Relaxed structures: Pm-3m BaMoO3(110) on Fd-3m Lu2Sn2O7(110)

3 cells of BaMoO3(110) on 1 of Lu2Sn2O7(110), with [1-11] along [1-10]; the film is strained by +3.7% and +3.7% in the plane and −2.5% along its normal. The learned potential PET-MAD placed the film on the substrate, for up to three pairs of terminations. DFT then relaxed up to 6 Å on each side of the interface, with the rest of the substrate held and the rest of the film rigid, and the same atoms of each slab alone.

The interface (15 Ba, 20 Lu, 15 Mo, 115 O and 20 Sn atoms), relaxed in r2SCAN+rVV10:
185
Lattice="7.2409 0 0 0 10.2401 0 0 0 46.08" pbc="T T F"
O 1.722 7.585 6.611
O 5.515 7.587 6.614
Sn 7.239 8.691 6.807
Lu 3.616 8.933 6.92
O 1.474 10.149 6.947
O 5.764 10.148 6.948
O 3.619 0.837 7.958
O 7.24 2.201 8.402
Sn 1.728 1.209 8.474
Sn 5.511 1.209 8.474
O 3.618 5.101 8.462
Lu 1.815 6.453 8.619
Lu 5.422 6.455 8.616
O 7.238 5.31 8.673
O 3.619 7.937 8.709
O 0 8.06 8.68
O 2.063 2.606 9.924
O 5.174 2.607 9.922
O 1.659 0.01 10.104
O 5.583 0.01 10.104
Lu -0.001 3.9 10.23
Sn 3.62 3.919 10.151
Sn 0 9.012 10.422
Lu 3.622 8.85 10.615
O 2.054 5.109 10.662
O 5.184 5.111 10.663
O 1.563 7.726 10.732
O 5.678 7.727 10.733
O 3.62 2.962 12.108
Lu 1.83 1.363 12.174
Lu 5.411 1.359 12.177
O -0.001 2.585 12.151
O 7.239 5.459 12.232
Sn 1.794 6.372 12.22
Sn 5.445 6.373 12.22
O 3.619 7.306 12.25
O 0 9.955 12.195
O 3.619 0.043 12.255
O 2.05 5.12 13.779
O 5.191 5.12 13.779
O 1.571 7.68 13.779
O 5.67 7.68 13.779
Lu 0 3.84 14.018
Sn 3.62 3.84 14.018
Sn 0 8.96 14.018
Lu 3.62 8.96 14.018
O 1.571 0 14.257
O 5.67 0 14.257
O 2.05 2.56 14.257
O 5.191 2.56 14.257
O 3.62 0.338 15.828
Sn 1.81 1.28 15.828
Sn 5.431 1.28 15.828
O 0 2.221 15.828
O 3.62 4.782 15.828
O 0 5.12 15.828
Lu 1.81 6.4 15.828
Lu 5.431 6.4 15.828
O 3.62 7.68 15.828
O 0 8.019 15.828
O 1.571 0 17.399
O 5.67 0 17.399
O 2.05 2.56 17.399
O 5.191 2.56 17.399
Lu 0 3.84 17.639
Sn 3.62 3.84 17.639
Sn 0 8.96 17.639
Lu 3.62 8.96 17.639
O 2.05 5.12 17.878
O 5.191 5.12 17.878
O 1.571 7.68 17.878
O 5.67 7.68 17.878
Lu 1.823 1.366 19.319
O 3.559 0.009 19.423
O 7.199 2.551 19.351
Sn 1.806 6.415 19.448
Sn 5.41 6.351 19.421
O 3.609 7.307 19.388
Lu 5.402 1.296 19.507
O 3.66 2.877 19.494
O 0.004 5.451 19.453
O 0.216 9.956 19.563
O 5.711 7.787 20.72
O 2.098 5.047 20.924
O 5.118 5.058 20.983
O 1.619 7.794 21.028
Lu 7.23 3.904 21.144
Lu 3.801 8.813 21.148
Sn 7.199 8.948 21.323
O 1.887 2.367 21.441
Sn 3.584 3.7 21.393
O 5.558 10.214 21.404
O 5.302 2.499 21.608
O 3.804 7.513 22.781
O 0.664 10.161 22.816
O 0.041 5.015 22.859
Lu 1.826 6.222 22.891
O 6.99 7.604 22.937
O 3.442 0.144 22.96
Sn 5.322 1.049 23.142
Lu 5.374 6.08 23.058
O 3.555 4.654 23.2
Sn 1.877 1.484 23.492
O 5.674 9.67 24.34
Sn 0.257 8.786 24.443
O 5.814 2.307 24.546
O 1.87 7.549 24.57
Lu 3.702 8.719 24.645
O 4.684 6.557 25.199
O 1.45 10.042 25.468
O 3.761 0.821 25.729
Ba 4.018 3.728 25.711
O 1.395 4.434 25.7
O 6.706 8.026 26.121
Ba 6.17 0.423 26.846
O 3.958 8.599 26.857
Mo 2.554 0.49 27.036
Mo 0.414 3.797 27.04
O 6.415 5.361 27.042
Mo 5.288 6.99 27.003
O 1.489 2.037 27.084
Ba 1.62 6.971 27.059
O 4 6.131 28.229
O 6.306 2.836 28.252
O 1.47 9.673 28.313
O 3.845 1.14 28.396
O 1.465 4.511 28.474
O 6.264 7.834 28.553
O 6.312 0.282 29.703
Mo 5.105 2.009 29.682
O 3.944 3.686 29.74
Mo 2.816 5.356 29.724
Mo 0.29 8.791 29.739
Ba 3.936 8.825 29.704
Ba 1.501 2.014 29.809
Ba 6.355 5.361 29.783
O 1.572 7.104 29.768
O 3.927 1.131 31.136
O 6.362 2.846 31.098
O 3.984 6.248 31.091
O 1.524 9.676 31.115
O 1.542 4.535 31.162
O 6.358 7.971 31.182
Mo 2.719 0.265 32.509
Ba 6.339 0.264 32.509
O 1.512 1.972 32.506
Mo 0.305 3.678 32.509
Ba 3.926 3.678 32.509
O 6.339 5.386 32.506
Ba 1.512 7.091 32.509
Mo 5.133 7.092 32.509
O 3.925 8.799 32.506
O 3.923 1.113 33.898
O 6.34 2.829 33.898
O 1.509 4.527 33.898
O 3.926 6.242 33.898
O 6.337 7.94 33.898
O 1.512 9.656 33.898
Ba 1.476 1.933 35.247
Ba 6.303 5.347 35.247
Ba 3.889 8.76 35.247
O 6.341 0.274 35.323
Mo 5.122 1.974 35.282
O 3.927 3.687 35.323
Mo 2.708 5.387 35.282
O 1.514 7.1 35.323
Mo 0.294 8.801 35.282
O 3.857 1.1 36.572
O 1.443 4.513 36.572
O 6.27 7.927 36.572
O 6.285 2.8 36.795
O 3.872 6.213 36.795
O 1.458 9.626 36.795
Mo 2.901 0.31 38.035
O 1.475 2.022 38.004
Mo 0.487 3.724 38.035
O 6.302 5.436 38.004
Mo 5.314 7.137 38.035
O 3.889 8.849 38.004
Ba 6.36 0.259 38.069
Ba 3.946 3.672 38.069
Ba 1.533 7.085 38.069
O 3.801 1.102 39.332
O 1.387 4.516 39.332
O 6.215 7.929 39.332

The strained slab of Pm-3m BaMoO3(110) alone (15 Ba, 15 Mo and 45 O atoms), relaxed in r2SCAN+rVV10:
75
Lattice="7.2409 0 0 0 10.2401 0 0 0 26.88" pbc="T T F"
O 3.904 1.119 6.7
O 1.491 4.534 6.701
O 6.319 7.947 6.701
Ba 6.312 0.359 7.847
Ba 3.899 3.773 7.847
Ba 1.486 7.186 7.847
Mo 2.767 0.491 7.92
O 1.49 1.944 7.901
Mo 0.353 3.904 7.921
O 6.317 5.358 7.902
Mo 5.182 7.317 7.921
O 3.905 8.77 7.901
O 6.295 2.849 9.165
O 3.882 6.261 9.165
O 1.468 9.676 9.165
O 3.89 1.058 9.407
O 1.476 4.471 9.408
O 6.304 7.885 9.408
O 6.362 0.308 10.615
Mo 5.154 2.018 10.643
O 3.948 3.721 10.615
Mo 2.741 5.432 10.643
O 1.535 7.134 10.615
Mo 0.327 8.845 10.643
Ba 1.5 2.025 10.696
Ba 6.327 5.439 10.696
Ba 3.913 8.852 10.696
O 6.367 2.88 12.013
O 3.953 6.293 12.013
O 1.539 9.707 12.013
O 3.939 1.171 12.081
O 1.525 4.584 12.081
O 6.353 7.997 12.081
Mo 2.717 0.308 13.432
Ba 6.338 0.307 13.432
O 1.51 2.015 13.43
Mo 0.303 3.721 13.432
Ba 3.924 3.72 13.432
O 6.337 5.429 13.43
Ba 1.51 7.134 13.432
Mo 5.131 7.134 13.432
O 3.924 8.842 13.43
O 3.921 1.156 14.821
O 6.338 2.872 14.821
O 1.507 4.569 14.821
O 3.924 6.285 14.821
O 6.335 7.983 14.821
O 1.51 9.698 14.821
O 6.339 0.316 16.247
Ba 1.474 1.976 16.17
Mo 5.12 2.017 16.206
O 3.925 3.73 16.247
Mo 2.706 5.43 16.206
Ba 6.301 5.389 16.17
O 1.512 7.143 16.247
Mo 0.292 8.843 16.206
Ba 3.887 8.803 16.17
O 3.855 1.143 17.495
O 1.441 4.556 17.495
O 6.269 7.969 17.495
O 6.284 2.842 17.718
O 3.87 6.256 17.718
O 1.456 9.669 17.718
O 1.473 2.065 18.927
O 6.301 5.478 18.927
O 3.887 8.892 18.927
Ba 6.358 0.301 18.992
Mo 2.899 0.353 18.958
Ba 3.944 3.715 18.992
Mo 0.485 3.767 18.958
Ba 1.531 7.128 18.992
Mo 5.312 7.18 18.958
O 3.799 1.145 20.255
O 1.385 4.558 20.255
O 6.213 7.972 20.255
